Relaxed surfaces of ScHf3N4 (P63/mmc)

Miller indices refer to the conventional cell with roughly a = 3.2 Å, c = 21.1 Å. A slab's termination, or an adsorbate's site, needn't be the most stable one. Unless it was free, the lattice is the bulk crystal's, which may come from another functional.

A (10-10) slab (24 Hf, 32 N and 8 Sc atoms), relaxed in r2SCAN:
64
Lattice="3.1793 0 0 0 21.0994 0 0 0 30.6022" pbc="T T F"
Hf 0 15.825 7.817
N 1.59 14.409 8.476
N 1.59 17.24 8.476
Hf 0 13.243 9.505
Hf 0 18.407 9.505
N 1.59 11.919 10.299
N 1.59 19.73 10.299
Hf 1.59 15.825 10.386
Sc 0 10.62 11.249
N 0 14.424 11.249
N 0 17.225 11.249
Sc 0 21.029 11.249
N 1.59 1.307 12.073
N 1.59 9.242 12.073
Hf 1.59 13.164 12.215
Hf 1.59 18.485 12.215
Hf 0 2.494 13.034
Hf 0 8.055 13.034
N 0 11.853 13.019
N 0 19.796 13.019
Hf 0 15.825 13.124
N 1.59 3.831 13.812
N 1.59 6.719 13.812
Sc 1.59 10.61 13.962
N 1.59 14.472 14.05
N 1.59 17.177 14.05
Sc 1.59 21.039 13.962
Hf 0 5.275 14.658
N 0 1.346 14.763
N 0 9.204 14.763
Hf 0 13.16 14.87
Hf 0 18.489 14.87
Hf 1.59 2.61 15.732
Hf 1.59 7.94 15.732
N 1.59 11.895 15.839
N 1.59 19.754 15.839
Hf 1.59 15.825 15.944
Sc 0 0.061 16.64
N 0 3.922 16.552
N 0 6.627 16.552
Sc 0 10.489 16.64
N 0 14.38 16.79
N 0 17.269 16.79
Hf 1.59 5.275 17.478
N 1.59 1.304 17.583
N 1.59 9.246 17.583
Hf 1.59 13.044 17.568
Hf 1.59 18.605 17.568
Hf 0 2.614 18.387
Hf 0 7.936 18.387
N 0 11.857 18.529
N 0 19.792 18.529
Sc 1.59 0.07 19.353
N 1.59 3.875 19.353
N 1.59 6.675 19.353
Sc 1.59 10.48 19.353
Hf 0 5.275 20.217
N 0 1.369 20.304
N 0 9.181 20.304
Hf 1.59 2.693 21.097
Hf 1.59 7.857 21.097
N 0 3.859 22.126
N 0 6.691 22.126
Hf 1.59 5.275 22.785

A (10-16) slab (30 Hf, 40 N and 10 Sc atoms), relaxed in r2SCAN:
80
Lattice="3.1793 0 0 0 26.7973 0 0 0 26.2275" pbc="T T F"
Hf 0 0.903 7.674
N 0 25.671 8.28
Hf 1.59 3.618 8.526
N 0 5.268 8.491
Hf 1.59 6.812 8.707
N 0 8.392 8.673
N 1.59 18.378 8.687
Sc 1.59 9.998 8.818
N 0 11.655 8.854
N 0 14.783 8.889
Sc 0 23.364 8.936
Hf 1.59 13.243 9.024
N 1.59 1.325 9.078
Hf 1.59 16.411 9.225
N 0 21.335 9.544
Hf 1.59 25.98 9.649
Hf 0 19.213 9.715
N 1.59 23.845 10.341
Hf 0 1.847 10.634
N 1.59 3.537 10.724
N 0 16.95 10.681
Hf 0 5.104 10.8
N 1.59 6.698 10.823
Sc 1.59 21.661 10.926
Sc 0 8.313 10.962
N 1.59 9.919 10.997
Hf 0 11.485 11.111
N 1.59 13.063 11.11
N 0 26.435 11.237
Hf 0 14.712 11.315
N 1.59 19.52 11.537
Hf 0 24.318 11.867
Hf 1.59 17.433 12.142
N 0 22.178 12.565
Hf 1.59 0.188 12.807
N 1.59 15.267 12.845
N 0 1.855 12.912
Hf 1.59 3.428 12.946
N 0 4.996 13.03
Sc 1.59 6.609 13.114
Sc 0 20.008 13.114
N 0 8.222 13.197
Hf 1.59 9.791 13.281
N 0 11.363 13.316
Hf 1.59 13.031 13.42
N 1.59 24.748 13.383
N 0 17.838 13.663
Hf 1.59 22.583 14.085
Hf 0 15.698 14.36
N 1.59 20.496 14.69
Hf 0 25.303 14.913
N 0 13.58 14.991
N 1.59 0.155 15.117
Hf 0 1.733 15.117
N 1.59 3.299 15.23
Sc 0 4.905 15.266
Sc 1.59 18.355 15.301
N 1.59 6.52 15.405
Hf 0 8.114 15.428
N 1.59 9.681 15.503
N 0 23.066 15.546
Hf 0 11.372 15.594
N 1.59 16.17 15.887
Hf 0 20.803 16.513
Hf 1.59 14.036 16.578
N 0 18.681 16.684
Hf 1.59 23.605 17.003
N 1.59 11.893 17.15
Hf 1.59 26.773 17.203
Sc 0 16.651 17.292
N 0 25.233 17.339
N 0 1.563 17.374
Sc 1.59 3.22 17.409
Hf 1.59 6.407 17.52
N 1.59 21.637 17.54
N 0 4.827 17.555
N 0 7.951 17.737
Hf 1.59 9.6 17.702
N 0 14.345 17.948
Hf 0 12.315 18.553

A (10-12) slab (24 Hf, 32 N and 8 Sc atoms), relaxed in r2SCAN:
64
Lattice="3.1793 0 0 0 21.8061 0 0 0 30.2792" pbc="T T F"
N 0 16.398 7.883
Hf 1.59 17.391 8.762
Hf 0 14.753 9.13
N 1.59 13.212 9.433
N 0 18.539 9.972
Hf 0 11.851 10.197
N 1.59 15.898 10.246
N 1.59 10.377 10.64
Sc 0 8.855 11.238
Sc 1.59 19.584 11.162
Hf 0 16.893 11.49
N 1.59 7.329 11.694
Hf 1.59 14.135 11.708
N 0 12.545 12.176
Hf 0 5.91 12.325
N 0 20.705 12.286
N 1.59 17.94 12.608
N 1.59 4.398 12.713
Hf 1.59 11.105 12.828
N 0 15.234 12.952
N 0 9.613 13.24
Hf 0 2.897 13.354
Hf 1.59 21.785 13.376
Sc 0 19.009 13.821
Sc 1.59 8.175 13.863
Hf 1.59 16.246 14.191
N 0 6.607 14.286
Hf 0 13.474 14.345
N 0 0.974 14.679
Hf 1.59 5.139 14.905
N 1.59 11.906 14.896
N 1.59 20.136 14.93
N 0 17.218 15.349
N 0 3.643 15.384
Hf 0 10.41 15.374
N 1.59 14.575 15.6
Hf 1.59 2.075 15.934
N 1.59 8.941 15.993
Hf 0 21.108 16.088
Sc 0 7.374 16.416
Sc 1.59 18.345 16.459
Hf 1.59 12.652 16.925
Hf 0 15.569 16.903
N 1.59 5.936 17.039
N 1.59 0.314 17.327
Hf 0 4.444 17.451
N 0 11.151 17.566
N 0 19.414 17.672
Hf 1.59 9.639 17.954
N 1.59 16.65 17.993
N 1.59 3.003 18.103
Hf 0 1.414 18.571
N 0 8.219 18.585
Hf 1.59 20.461 18.789
Sc 1.59 6.693 19.041
Sc 0 17.771 19.117
N 0 5.172 19.64
N 0 21.457 20.033
Hf 1.59 3.698 20.082
N 1.59 18.816 20.308
N 0 2.336 20.847
Hf 1.59 0.796 21.149
Hf 0 19.964 21.517
N 1.59 20.956 22.396

A (0001) slab (12 Hf, 16 N and 4 Sc atoms), relaxed in r2SCAN:
32
Lattice="3.1793 0 0 0 5.5066 0 0 0 36.0994" pbc="T T F"
Sc 0 5.28 7.703
N 1.59 0.776 8.817
N 0 3.729 8.987
Hf 0 1.834 9.971
Hf 1.59 4.539 10.223
N 0 0.026 11.404
N 1.59 2.702 11.376
Hf 1.59 0.921 12.773
Hf 0 3.65 12.788
N 1.59 2.757 14.18
N 0 5.503 14.185
Hf 0 1.837 15.43
Hf 1.59 4.592 15.427
N 1.59 0.917 16.718
N 0 3.668 16.717
Sc 0 5.506 18.046
Sc 1.59 2.754 18.053
N 0 1.836 19.381
N 1.59 4.592 19.383
Hf 1.59 0.916 20.67
Hf 0 3.668 20.672
N 1.59 2.757 21.915
N 0 5.503 21.92
Hf 0 1.832 23.326
Hf 1.59 4.61 23.311
N 0 0.051 24.724
N 1.59 2.727 24.696
Hf 0 3.721 25.877
Hf 1.59 0.919 26.128
N 1.59 4.531 27.113
N 0 1.977 27.282
Sc 1.59 2.98 28.396

A (10-16) slab (30 Hf, 40 N and 10 Sc atoms), relaxed in r2SCAN:
80
Lattice="3.1793 0 0 0 26.7973 0 0 0 25.4514" pbc="T T F"
Hf 1.59 13.689 7.593
N 0 18.611 7.851
N 0 25.315 8.113
Hf 1.59 23.584 8.185
Hf 1.59 0.046 8.327
N 0 1.64 8.311
N 1.59 11.733 8.296
Sc 0 16.633 8.281
Sc 1.59 3.245 8.469
N 0 4.893 8.534
N 0 8.013 8.603
Hf 1.59 6.481 8.713
N 1.59 21.529 8.695
Hf 1.59 19.381 8.835
Hf 1.59 9.607 8.943
N 0 14.313 8.981
Hf 0 12.202 9.712
N 1.59 17.063 9.826
Hf 0 21.91 10.173
N 1.59 23.615 10.354
Hf 0 25.144 10.392
N 1.59 26.746 10.445
N 0 10.093 10.453
Sc 1.59 14.865 10.453
Sc 0 1.546 10.59
N 1.59 3.16 10.647
N 0 19.703 10.684
Hf 0 4.73 10.796
N 1.59 6.282 10.804
Hf 0 7.926 11.037
Hf 0 17.601 11.248
N 1.59 12.693 11.255
Hf 1.59 10.577 11.947
N 0 15.423 12.024
Hf 1.59 20.219 12.297
N 0 21.876 12.483
Hf 1.59 23.418 12.506
N 1.59 8.449 12.64
N 0 25.01 12.632
Sc 0 13.218 12.726
Sc 1.59 26.617 12.726
N 0 1.427 12.819
N 1.59 17.988 12.812
Hf 1.59 3.019 12.946
N 0 4.561 12.968
Hf 1.59 6.217 13.154
N 0 11.013 13.428
Hf 1.59 15.86 13.505
Hf 0 8.835 14.203
N 1.59 13.744 14.196
Hf 0 18.51 14.414
N 1.59 20.154 14.647
Hf 0 21.706 14.656
N 0 6.734 14.767
N 1.59 23.276 14.804
Sc 0 24.891 14.861
Sc 1.59 11.572 14.998
N 0 16.343 14.998
N 1.59 26.488 15.006
Hf 0 1.293 15.06
N 1.59 2.821 15.097
Hf 0 4.526 15.279
N 1.59 9.374 15.625
Hf 0 14.235 15.74
N 0 12.124 16.47
Hf 1.59 16.83 16.509
Hf 1.59 7.056 16.617
Hf 1.59 19.955 16.739
N 1.59 4.908 16.756
N 0 18.424 16.849
N 0 21.544 16.917
Sc 1.59 23.192 16.982
N 0 24.797 17.14
Hf 1.59 26.39 17.124
Sc 0 9.804 17.171
N 1.59 14.703 17.155
N 0 1.122 17.339
Hf 1.59 2.853 17.266
N 0 7.826 17.6
Hf 1.59 12.747 17.858

A (10-11) slab (24 Hf, 32 N and 8 Sc atoms), relaxed in r2SCAN with the first 42 atoms held:
64
Lattice="3.1793 0 0 1.5896 21.2783 0 0 0 30.7453" pbc="T T F"
N 1.59 0.493 11.815
Hf 1.59 15.098 11.87
Sc 3.179 9.748 12.097
N 1.59 19.004 12.379
N 3.179 13.594 12.599
N 1.59 8.305 12.834
Hf 3.179 1.644 12.891
N 3.179 16.364 12.96
Hf 1.59 12.223 13.346
Sc 3.179 20.209 13.462
Hf 3.179 6.917 13.579
N 1.59 2.777 13.964
Hf 1.59 17.497 14.034
N 3.179 10.836 14.09
N 1.59 5.546 14.325
N 3.179 0.137 14.545
Hf 3.179 14.741 14.6
Sc 1.59 9.392 14.827
Hf 3.179 4.043 15.055
N 3.179 18.647 15.109
N 1.59 13.238 15.329
Hf 1.59 1.287 15.621
N 3.179 7.949 15.564
N 1.59 16.007 15.691
Hf 3.179 11.867 16.076
Sc 1.59 19.853 16.192
Hf 1.59 6.561 16.309
N 3.179 2.421 16.694
N 1.59 10.479 16.82
Hf 3.179 17.141 16.764
N 3.179 5.19 17.056
Hf 1.59 14.385 17.33
N 3.179 21.059 17.275
Sc 3.179 9.036 17.557
Hf 1.59 3.687 17.785
N 1.59 18.291 17.84
N 3.179 12.882 18.059
N 1.59 7.592 18.295
Hf 3.179 0.931 18.351
Hf 1.59 11.511 18.806
Sc 3.179 19.497 18.923
Hf 3.179 6.205 19.039
N 3.179 16.955 7.847
Hf 1.589 18.035 8.605
Hf 3.179 15.432 9.264
N 3.179 19.344 9.684
N 1.59 13.919 9.756
N 1.59 16.701 10.237
Hf 3.179 12.644 10.691
Sc 1.59 20.508 10.779
N 1.589 11.206 11.316
Hf 3.179 17.862 11.339
N 1.59 2.045 19.445
N 3.179 10.171 19.582
N 1.589 4.844 19.81
N 1.59 20.694 20.039
Sc 1.59 8.657 20.222
Hf 3.179 3.334 20.481
Hf 1.59 0.635 21.02
N 3.179 7.238 21.043
Hf 1.59 5.817 21.688
N 3.179 1.681 22.182
N 3.179 4.51 22.544
Hf 1.589 3.01 23.011

A (10-17) slab (36 Hf, 48 N and 12 Sc atoms), relaxed in r2SCAN with the first 37 atoms held:
96
Lattice="3.1793 0 0 1.5896 28.577 0 0 0 27.9742" pbc="T T F"
N 1.59 9.395 11.719
Hf 3.179 10.958 11.905
N 3.179 16.429 11.929
N 1.59 12.51 12.078
N 1.59 23.374 12.058
Hf 3.179 14.16 12.343
Sc 1.59 21.149 12.512
Hf 3.179 28.139 12.682
N 3.179 1.212 12.946
N 1.59 18.925 12.966
Hf 1.59 2.763 13.12
N 3.179 25.87 13.095
N 3.179 4.327 13.305
Sc 1.59 5.932 13.529
Hf 1.59 16.742 13.458
Hf 3.179 23.7 13.599
N 3.179 7.538 13.752
Hf 1.59 9.102 13.937
N 1.59 14.572 13.962
N 3.179 10.653 14.111
N 3.179 21.517 14.091
Hf 1.59 12.303 14.376
Sc 3.179 19.292 14.545
Hf 1.59 26.282 14.714
N 3.179 17.068 14.999
N 3.179 27.932 14.979
N 1.59 24.013 15.128
Hf 3.179 0.906 15.153
N 1.59 2.47 15.338
Hf 3.179 14.885 15.491
Sc 3.179 4.075 15.561
Hf 1.59 21.843 15.632
N 1.59 5.681 15.785
Hf 3.179 7.245 15.97
N 3.179 12.715 15.995
N 1.59 8.796 16.144
N 1.59 19.66 16.124
Hf 3.179 0.681 7.642
N 1.59 27.189 8.073
Sc 1.59 24.782 8.555
Hf 1.59 3.319 8.704
N 3.179 4.963 8.806
N 1.59 22.654 9.034
N 1.59 0.976 9.076
Hf 1.59 6.49 9.157
N 3.179 8.063 9.244
Hf 1.59 20.62 9.332
Sc 1.59 9.649 9.528
Hf 3.179 27.367 9.468
N 3.179 11.305 9.682
Hf 1.59 12.869 9.986
N 3.179 14.433 9.96
N 1.59 18.153 9.994
N 3.179 25.189 9.981
Hf 1.59 16.039 10.41
Sc 3.179 22.982 10.453
Hf 3.179 1.387 10.658
N 1.59 3.061 10.898
N 3.179 20.783 10.898
Hf 3.179 4.616 11.093
N 1.59 27.719 11.079
N 1.59 6.202 11.261
Hf 3.179 18.615 11.299
Sc 3.179 7.8 11.516
Hf 1.59 25.554 11.547
Hf 3.179 10.479 16.4
Sc 1.59 17.482 16.635
Hf 3.179 24.457 16.713
N 1.59 26.082 17.033
N 1.59 15.239 17.057
N 3.179 22.189 17.146
Hf 3.179 27.651 17.173
N 3.179 0.62 17.405
Sc 1.59 2.216 17.582
Hf 1.59 13.042 17.678
N 3.179 3.81 17.83
Hf 1.59 5.4 17.997
N 3.179 17.72 18.024
Hf 3.179 19.846 17.959
N 3.179 6.932 18.141
N 1.59 10.86 18.053
Hf 1.59 8.605 18.427
Sc 3.179 15.599 18.482
Hf 1.59 22.607 18.641
N 3.179 13.415 18.961
N 1.59 20.612 19.039
N 3.179 24.194 19.115
Hf 1.59 25.745 19.112
N 3.179 27.3 19.407
Sc 3.179 0.391 19.576
Hf 3.179 11.009 19.555
N 1.59 1.981 19.862
Hf 3.179 3.564 19.935
N 3.179 8.963 19.944
N 1.59 5.097 20.251
Hf 3.179 6.827 20.303

A (10-15) slab (30 Hf, 40 N and 10 Sc atoms), relaxed in r2SCAN with the first 31 atoms held:
80
Lattice="3.1793 0 0 1.5896 25.1933 0 0 0 27.1502" pbc="T T F"
N 1.59 20.062 11.42
N 1.59 13.588 11.58
Hf 3.179 15.259 11.574
N 1.59 10.456 11.727
Hf 3.179 12.029 11.658
N 1.59 7.215 11.805
Sc 3.179 8.835 11.766
Hf 3.179 5.642 11.874
Hf 3.179 2.412 11.958
N 1.59 4.083 11.953
N 3.179 22.802 12.112
Hf 1.59 17.988 12.258
N 3.179 0.239 12.732
Sc 3.179 20.68 12.919
N 1.59 15.927 13.106
Hf 1.59 23.372 13.58
N 3.179 18.558 13.726
N 3.179 12.084 13.885
Hf 1.59 13.755 13.88
N 3.179 8.951 14.033
Hf 1.59 10.525 13.964
N 3.179 5.71 14.111
Sc 1.59 7.331 14.072
Hf 1.59 4.137 14.18
Hf 1.59 0.907 14.264
N 3.179 2.578 14.259
N 1.59 21.297 14.418
Hf 3.179 16.483 14.564
N 3.179 23.928 15.038
Sc 1.59 19.175 15.225
N 3.179 14.423 15.412
N 1.59 0.381 7.728
Sc 3.179 23.664 8.467
Hf 3.179 1.14 8.74
N 1.59 18.668 8.686
N 3.179 15.118 9.181
N 3.179 21.66 9.269
N 3.179 12.005 9.413
Hf 1.59 16.767 9.394
N 3.179 8.744 9.503
Sc 1.59 10.343 9.522
Hf 1.59 13.594 9.458
N 3.179 5.612 9.571
Hf 3.179 19.581 9.647
Hf 1.59 3.983 9.749
Hf 1.59 7.158 9.667
N 1.59 24.309 9.81
N 1.59 1.769 10.424
Sc 1.59 22.127 10.593
N 3.179 17.414 10.805
Hf 3.179 24.952 11.255
Hf 3.179 21.807 15.901
N 1.59 17.07 16.063
N 1.59 10.584 16.204
Hf 3.179 12.266 16.172
Hf 3.179 9.02 16.263
N 1.59 4.206 16.443
Sc 3.179 5.816 16.363
N 1.59 7.433 16.356
Hf 3.179 2.637 16.468
Hf 1.59 24.614 16.526
N 1.59 1.073 16.585
N 3.179 19.795 16.736
Hf 1.59 14.989 16.905
N 1.59 22.428 17.349
Sc 3.179 17.603 17.556
N 1.59 12.921 17.673
N 3.179 15.413 18.253
Hf 1.59 10.685 18.414
Hf 1.59 20.447 18.402
Hf 1.59 7.488 18.482
Sc 1.59 4.319 18.631
N 3.179 5.924 18.647
N 3.179 9.048 18.577
Hf 1.59 1.095 18.693
N 3.179 2.667 18.729
Hf 3.179 23.147 18.742
Hf 3.179 13.451 19.043
N 1.59 24.753 18.954
N 3.179 21.235 19.455
